Relaxed crystal structures

Li2CrS2Cl (R-3m), relaxed in r2SCAN:
{"group": "R-3m", "cell": {"a": 3.52, "c": 26.888}, "sites": [["Cr", "3a", 0, 0, 0], ["Cl", "3b", 0, 0, 0.5], ["Li", "6c", 0, 0, 0.112], ["S", "6c", 0, 0, 0.284]]}

Li4CrS2Br3 (P-3m1), relaxed in r2SCAN:
{"group": "P-3m1", "cell": {"a": 3.66, "c": 15.622}, "sites": [["Cr", "1a", 0, 0, 0], ["S", "2d", "1/3", "2/3", 0.0821], ["Li", "2c", 0, 0, 0.1897], ["Br", "2d", "2/3", "1/3", 0.2919], ["Li", "2d", "1/3", "2/3", 0.396], ["Br", "1b", 0, 0, 0.5]]}

Ba2CrS3 (P4/nmm), relaxed in r2SCAN:
{"group": "P4/nmm", "origin": 2, "cell": {"a": 4.594, "c": 15.621}, "sites": [["Ba", "2c", 0.25, 0.25, 0.1861], ["Ba", "2c", 0.25, 0.25, 0.5997], ["Cr", "2c", 0.25, 0.25, 0.9513], ["S", "2a", 0.75, 0.25, 0], ["S", "2c", 0.25, 0.25, 0.394], ["S", "2c", 0.25, 0.25, 0.7965]]}

Sr2CrS3 (P4/nmm), relaxed in r2SCAN:
{"group": "P4/nmm", "origin": 2, "cell": {"a": 4.431, "c": 15.097}, "sites": [["Sr", "2c", 0.25, 0.25, 0.1963], ["Sr", "2c", 0.25, 0.25, 0.596], ["Cr", "2c", 0.25, 0.25, 0.9478], ["S", "2a", 0.75, 0.25, 0], ["S", "2c", 0.25, 0.25, 0.398], ["S", "2c", 0.25, 0.25, 0.788]]}

Li4CrS2Br3 (P-3m1), relaxed in r2SCAN:
{"group": "P-3m1", "cell": {"a": 3.659, "c": 31.251}, "sites": [["Li", "1a", 0, 0, 0], ["S", "2d", "2/3", "1/3", 0.053], ["Cr", "2c", 0, 0, 0.094], ["S", "2d", "1/3", "2/3", 0.1351], ["Li", "2c", 0, 0, 0.1889], ["Br", "2d", "2/3", "1/3", 0.24], ["Li", "2d", "1/3", "2/3", 0.292], ["Br", "2c", 0, 0, 0.344], ["Li", "2d", "2/3", "1/3", 0.396], ["Br", "2d", "1/3", "2/3", 0.448], ["Li", "1b", 0, 0, 0.5]]}
